Relaxed structures from a DFT study of CH3NCCH adsorbed on Al/Co-terminated CoAl(110)

They can include metastable forms and reference structures, such as a clean host or a free molecule. Learned potentials proposed many of the starting structures, and made any amorphous part.

A slab (Al32C3Co32H4N), relaxed in rev-vdW-DF2 with the first 32 atoms held:
72
Lattice="9.8332 0 0 -3.2777 9.2708 0 0 0 22.5" pbc="T T F"
Al 0 0 6
Co 2.458 0 6
Al 4.917 0 6
Co 7.375 0 6
Co -0.819 2.318 6
Al 1.639 2.318 6
Co 4.097 2.318 6
Al 6.555 2.318 6
Al -1.639 4.635 6
Co 0.819 4.635 6
Al 3.278 4.635 6
Co 5.736 4.635 6
Co -2.458 6.953 6
Al 0 6.953 6
Co 2.458 6.953 6
Al 4.917 6.953 6
Co 0.819 1.159 8.007
Al 3.278 1.159 8.007
Co 5.736 1.159 8.007
Al 8.194 1.159 8.007
Al 0 3.477 8.007
Co 2.458 3.477 8.007
Al 4.917 3.477 8.007
Co 7.375 3.477 8.007
Co -0.819 5.794 8.007
Al 1.639 5.794 8.007
Co 4.097 5.794 8.007
Al 6.555 5.794 8.007
Al -1.639 8.112 8.007
Co 0.819 8.112 8.007
Al 3.278 8.112 8.007
Co 5.736 8.112 8.007
Al 4.931 0.021 9.97
Co 7.371 0.002 9.993
Al 9.824 0.003 10.012
Al 1.637 2.311 9.992
Co 4.097 2.31 9.999
Al 6.552 2.323 10.017
Co 9 2.32 9.985
Al -1.638 4.642 10.028
Co 0.827 4.648 10.036
Al 3.284 4.627 10.028
Co 5.743 4.636 10.004
Al 4.915 6.946 10.001
Co -2.433 6.953 10.037
Al 0.005 6.952 9.999
Co 2.442 6.951 10.03
Co -0.822 9.26 10.022
Co 0.769 1.214 11.923
Co 5.721 1.15 11.924
Co 2.452 3.398 11.932
Co 7.366 3.476 11.946
Co 4.126 5.794 11.942
Co 0.918 8.116 11.917
Co 5.691 8.102 11.92
Co -0.806 5.9 12.021
Al 8.166 1.151 12.132
Al -0.016 3.476 12.06
Al 4.902 3.468 12.139
Al 6.557 5.807 12.144
Al 3.303 8.087 12.135
Al 3.233 1.079 12.152
Al -1.781 8.202 12.194
Al 1.748 5.683 12.303
C -0.033 7.184 13.276
C -0.222 8.538 13.581
N 0.352 5.951 13.716
H 0.03 8.967 14.558
C -0.016 5.443 15.039
H 0.186 4.363 15.074
H -1.084 5.616 15.241
H 0.593 5.945 15.808

A slab (Al32C3Co32H4N), relaxed in rev-vdW-DF2 with the first 32 atoms held:
72
Lattice="9.8332 0 0 -3.2777 9.2708 0 0 0 22.5" pbc="T T F"
Al 0 0 6
Co 2.458 0 6
Al 4.917 0 6
Co 7.375 0 6
Co -0.819 2.318 6
Al 1.639 2.318 6
Co 4.097 2.318 6
Al 6.555 2.318 6
Al -1.639 4.635 6
Co 0.819 4.635 6
Al 3.278 4.635 6
Co 5.736 4.635 6
Co -2.458 6.953 6
Al 0 6.953 6
Co 2.458 6.953 6
Al 4.917 6.953 6
Co 0.819 1.159 8.007
Al 3.278 1.159 8.007
Co 5.736 1.159 8.007
Al 8.194 1.159 8.007
Al 0 3.477 8.007
Co 2.458 3.477 8.007
Al 4.917 3.477 8.007
Co 7.375 3.477 8.007
Co -0.819 5.794 8.007
Al 1.639 5.794 8.007
Co 4.097 5.794 8.007
Al 6.555 5.794 8.007
Al -1.639 8.112 8.007
Co 0.819 8.112 8.007
Al 3.278 8.112 8.007
Co 5.736 8.112 8.007
Al 0.002 0.009 9.969
Co 2.457 0.005 9.994
Al 1.623 2.331 10.015
Co 4.108 2.306 10.011
Co 9 2.325 9.993
Al -1.638 4.637 10.01
Co 0.813 4.646 9.998
Al 3.273 4.631 9.971
Co 5.746 4.621 9.992
Al 4.935 6.939 10.024
Co -2.441 6.95 9.992
Al 0.007 6.959 10.04
Co 2.463 6.971 10.045
Al 1.633 9.263 10.008
Al 6.552 2.307 10.051
Co 4.082 9.26 10.055
Co 0.768 1.115 11.912
Co 2.483 3.54 11.916
Co 4.089 5.675 11.901
Co 5.868 8.154 11.895
Co 7.405 3.505 11.956
Co -0.829 5.769 11.953
Co 0.869 8.196 12.024
Co 5.649 1.037 12.053
Al 3.152 1.244 12.07
Al 8.168 1.177 12.119
Al 4.946 3.427 12.133
Al 0.036 3.456 12.136
Al 1.627 5.825 12.139
Al 6.538 5.805 12.124
Al -1.567 8.108 12.143
Al 3.53 7.948 12.257
C 4.332 0.267 13.517
C 2.398 9.202 13.566
N 3.305 8.46 14.173
H 3.773 0.639 14.39
H 1.963 7.155 15.189
C 2.932 7.666 15.341
H 3.711 6.913 15.522
H 2.85 8.315 16.228

A slab (Al32C3Co32H4N), relaxed in rev-vdW-DF2 with the first 32 atoms held:
72
Lattice="9.8332 0 0 -3.2777 9.2708 0 0 0 22.5" pbc="T T F"
Al 0 0 6
Co 2.458 0 6
Al 4.917 0 6
Co 7.375 0 6
Co -0.819 2.318 6
Al 1.639 2.318 6
Co 4.097 2.318 6
Al 6.555 2.318 6
Al -1.639 4.635 6
Co 0.819 4.635 6
Al 3.278 4.635 6
Co 5.736 4.635 6
Co -2.458 6.953 6
Al 0 6.953 6
Co 2.458 6.953 6
Al 4.917 6.953 6
Co 0.819 1.159 8.007
Al 3.278 1.159 8.007
Co 5.736 1.159 8.007
Al 8.194 1.159 8.007
Al 0 3.477 8.007
Co 2.458 3.477 8.007
Al 4.917 3.477 8.007
Co 7.375 3.477 8.007
Co -0.819 5.794 8.007
Al 1.639 5.794 8.007
Co 4.097 5.794 8.007
Al 6.555 5.794 8.007
Al -1.639 8.112 8.007
Co 0.819 8.112 8.007
Al 3.278 8.112 8.007
Co 5.736 8.112 8.007
Al 0.007 0.013 10.005
Co 7.381 0.001 9.993
Al 1.627 2.306 10.005
Co 4.093 2.306 9.991
Al 6.556 2.318 10.026
Co 8.99 2.334 10.018
Al -1.638 4.636 10.028
Co 0.822 4.631 9.997
Al 3.275 4.626 10.03
Co 5.718 4.652 10.017
Co 2.486 6.93 10.023
Co -2.448 6.959 9.993
Al 0.012 6.957 10.004
Al 4.924 6.957 10.032
Co -0.817 9.269 9.999
Al 1.638 9.258 10.004
Co 5.726 1.099 11.924
Co 0.814 1.16 11.945
Co 2.418 3.42 11.918
Co -0.762 5.825 11.927
Co 0.835 8.096 11.937
Co 5.778 8.163 11.923
Al 4.897 3.37 12.041
Co 7.358 3.491 12.008
Al 8.192 1.168 12.137
Al -0.009 3.475 12.14
Al 1.638 5.782 12.125
Co 4.112 5.776 12.058
Al 6.647 5.849 12.057
Al 3.286 8.119 12.09
Al 3.267 1.123 12.16
Al -1.611 8.132 12.161
C 6.289 4.238 13.524
C 5.11 5.001 13.471
N 4.157 5.651 14.095
H 6.66 3.956 14.52
H 5.224 7.404 14.685
C 4.44 6.712 15.053
H 3.523 7.284 15.246
H 4.775 6.26 16.002

A slab (Al32C3Co32H4N), relaxed in rev-vdW-DF2 with the first 32 atoms held:
72
Lattice="9.8332 0 0 -3.2777 9.2708 0 0 0 22.5" pbc="T T F"
Al 0 0 6
Co 2.458 0 6
Al 4.917 0 6
Co 7.375 0 6
Co -0.819 2.318 6
Al 1.639 2.318 6
Co 4.097 2.318 6
Al 6.555 2.318 6
Al -1.639 4.635 6
Co 0.819 4.635 6
Al 3.278 4.635 6
Co 5.736 4.635 6
Co -2.458 6.953 6
Al 0 6.953 6
Co 2.458 6.953 6
Al 4.917 6.953 6
Co 0.819 1.159 8.007
Al 3.278 1.159 8.007
Co 5.736 1.159 8.007
Al 8.194 1.159 8.007
Al 0 3.477 8.007
Co 2.458 3.477 8.007
Al 4.917 3.477 8.007
Co 7.375 3.477 8.007
Co -0.819 5.794 8.007
Al 1.639 5.794 8.007
Co 4.097 5.794 8.007
Al 6.555 5.794 8.007
Al -1.639 8.112 8.007
Co 0.819 8.112 8.007
Al 3.278 8.112 8.007
Co 5.736 8.112 8.007
Al 0.003 0.006 10
Co 2.467 0.006 9.998
Al 4.929 0.013 9.997
Co 7.377 0.011 9.989
Al 1.625 2.332 10.021
Co 4.104 2.313 10.009
Co 9.001 2.32 10.007
Al -1.638 4.63 10.016
Al 3.276 4.632 10.002
Co 5.745 4.618 9.996
Co 0.82 4.652 10.018
Co 2.432 6.943 10.037
Al 4.928 6.939 10
Co -2.458 6.951 9.99
Al -0.01 6.95 10.023
Al 6.551 2.309 10.05
Co 0.774 1.153 11.934
Co 2.465 3.532 11.938
Co 4.11 5.742 11.907
Co -0.817 5.777 11.934
Co 5.766 8.126 11.921
Co 7.382 3.483 11.963
Al 3.388 8.056 11.994
Co 0.781 8.203 11.955
Co 5.667 1.035 12.08
Al 3.181 1.224 12.104
Al 4.927 3.436 12.148
Al 6.551 5.8 12.129
Al -1.655 8.12 12.107
Al 8.159 1.153 12.155
Al 0.022 3.482 12.152
Al 1.671 5.835 12.461
C 4.682 0.127 13.559
C 1.544 8 13.611
N 1.917 6.889 14.187
H 4.147 0.638 14.381
H 3.448 6.188 15.433
C 2.55 6.819 15.501
H 2.832 7.821 15.856
H 1.856 6.359 16.222

A slab (Al32C3Co32H4N), relaxed in rev-vdW-DF2 with the first 32 atoms held:
72
Lattice="9.8332 0 0 -3.2777 9.2708 0 0 0 22.5" pbc="T T F"
Al 0 0 6
Co 2.458 0 6
Al 4.917 0 6
Co 7.375 0 6
Co -0.819 2.318 6
Al 1.639 2.318 6
Co 4.097 2.318 6
Al 6.555 2.318 6
Al -1.639 4.635 6
Co 0.819 4.635 6
Al 3.278 4.635 6
Co 5.736 4.635 6
Co -2.458 6.953 6
Al 0 6.953 6
Co 2.458 6.953 6
Al 4.917 6.953 6
Co 0.819 1.159 8.007
Al 3.278 1.159 8.007
Co 5.736 1.159 8.007
Al 8.194 1.159 8.007
Al 0 3.477 8.007
Co 2.458 3.477 8.007
Al 4.917 3.477 8.007
Co 7.375 3.477 8.007
Co -0.819 5.794 8.007
Al 1.639 5.794 8.007
Co 4.097 5.794 8.007
Al 6.555 5.794 8.007
Al -1.639 8.112 8.007
Co 0.819 8.112 8.007
Al 3.278 8.112 8.007
Co 5.736 8.112 8.007
Al 0.012 0.013 9.998
Co 2.46 0.011 9.989
Al 4.919 0.006 10
Co 7.384 0.006 9.998
Co -0.812 2.313 10.009
Co 4.085 2.32 10.007
Al 6.541 2.332 10.021
Co 0.829 4.618 9.996
Al 3.279 4.63 10.016
Al 8.193 4.632 10.002
Co 5.737 4.652 10.018
Al 0.011 6.939 10
Co 7.349 6.943 10.037
Co 2.459 6.951 9.99
Al 4.906 6.95 10.023
Al 1.635 2.309 10.051
Co 5.691 1.153 11.934
Co 7.381 3.532 11.938
Co -0.807 5.742 11.907
Co 4.1 5.777 11.934
Co 0.849 8.126 11.921
Co 2.466 3.483 11.963
Al -1.528 8.055 11.994
Co 5.697 8.203 11.955
Co 0.75 1.035 12.08
Al 8.098 1.224 12.104
Al 0.01 3.436 12.148
Al 1.634 5.8 12.129
Al 3.262 8.12 12.107
Al 3.242 1.153 12.155
Al 4.938 3.482 12.152
Al 6.588 5.835 12.462
C 9.597 0.126 13.559
C 6.459 8 13.612
N 6.83 6.888 14.189
H 9.062 0.637 14.38
H -1.447 6.222 15.423
C -2.368 6.818 15.501
H -2.123 7.823 15.875
H 6.789 6.319 16.213
